Relaxed point defects in CaCu4P2 (P42/mnm)

Each is one defect in a periodic cell, named by the atoms that it adds and removes. Nearby atoms may have rearranged, and its site needn't be the most stable one. Unless it was free, the lattice is the bulk crystal's, which may come from another functional.

One interstitial P atom (Ca12Cu48P25), relaxed in r2SCAN with the lattice free:
85
Lattice="-7.3238 -7.3231 0 -7.3268 7.3262 0 0 0 -11.3737" pbc="T T T"
Ca -7.469 0.136 -11.295
Cu -6.693 -4.92 -9.492
Ca -3.676 -3.656 -9.492
Cu -7.834 -2.6 -9.492
P -5.74 -1.593 -9.492
Cu -9.751 -1.157 -9.492
Cu -2.411 -0.639 -9.492
Cu -4.733 0.5 -9.492
Cu -12.212 0.601 -9.492
P -9.843 0.996 -9.492
P -1.568 1.56 -9.492
Cu -6.174 2.419 -9.492
P -8.327 2.51 -9.492
Ca -3.575 3.566 -9.492
Cu -7.933 4.879 -9.492
P -5.674 5.665 -9.492
Ca -7.469 0.136 -7.689
Cu -8.495 -4.339 -7.562
Cu -6.15 -3.003 -7.567
Cu -11.573 -1.288 -7.562
Cu -4.329 -1.181 -7.566
Cu -2.992 1.164 -7.562
Cu -6.043 4.241 -7.562
Ca -7.304 7.294 -7.58
P -5.399 -5.21 -7.526
P -9.35 -2.169 -7.517
P -2.123 -1.934 -7.526
P -5.163 2.017 -7.517
Cu -10.596 1.22 -7.365
Cu -8.554 3.262 -7.365
Cu -6.761 -4.855 -5.655
Ca -3.727 -3.606 -5.67
Cu -7.94 -2.4 -5.673
P -5.773 -1.561 -5.694
Cu -9.822 -0.605 -5.676
Cu -2.478 -0.572 -5.656
Cu -4.935 0.605 -5.673
P -8.977 1.643 -5.709
P -1.607 1.598 -5.651
Cu -6.729 2.488 -5.676
Ca -3.643 3.633 -5.664
P -5.717 5.706 -5.685
Cu -12.256 0.601 -5.62
Cu -7.936 4.921 -5.619
P -5.313 -5.221 -3.805
Cu -8.529 -4.255 -3.805
Cu -6.168 -3.002 -3.805
P -9.392 -2.042 -3.805
P -2.114 -2.02 -3.805
Cu -11.6 -1.218 -3.805
Cu -4.332 -1.166 -3.805
Ca -7.379 0.045 -3.805
Ca -0.014 0.003 -3.805
Cu -10.42 1.247 -3.805
Cu -3.078 1.195 -3.805
P -5.291 2.057 -3.805
Cu -8.583 3.084 -3.805
Cu -6.118 4.265 -3.805
Cu -6.761 -4.855 -1.955
Cu -2.478 -0.572 -1.955
Cu -12.256 0.601 -1.991
P -1.607 1.598 -1.959
Cu -7.936 4.921 -1.991
Ca -3.727 -3.606 -1.94
Cu -7.94 -2.4 -1.937
P -5.773 -1.561 -1.916
Cu -9.822 -0.605 -1.934
Cu -4.935 0.605 -1.937
P -8.977 1.643 -1.902
Cu -6.729 2.488 -1.934
Ca -3.643 3.633 -1.946
P -5.717 5.706 -1.925
Cu -10.596 1.22 -0.245
Cu -8.554 3.262 -0.245
P -5.399 -5.21 -0.084
P -9.35 -2.169 -0.093
P -2.123 -1.934 -0.084
P -5.163 2.017 -0.093
Cu -8.495 -4.339 -0.048
Cu -6.15 -3.003 -0.043
Cu -11.573 -1.288 -0.048
Cu -4.329 -1.181 -0.044
Cu -2.992 1.164 -0.048
Cu -6.043 4.241 -0.048
Ca -7.304 7.294 -0.03
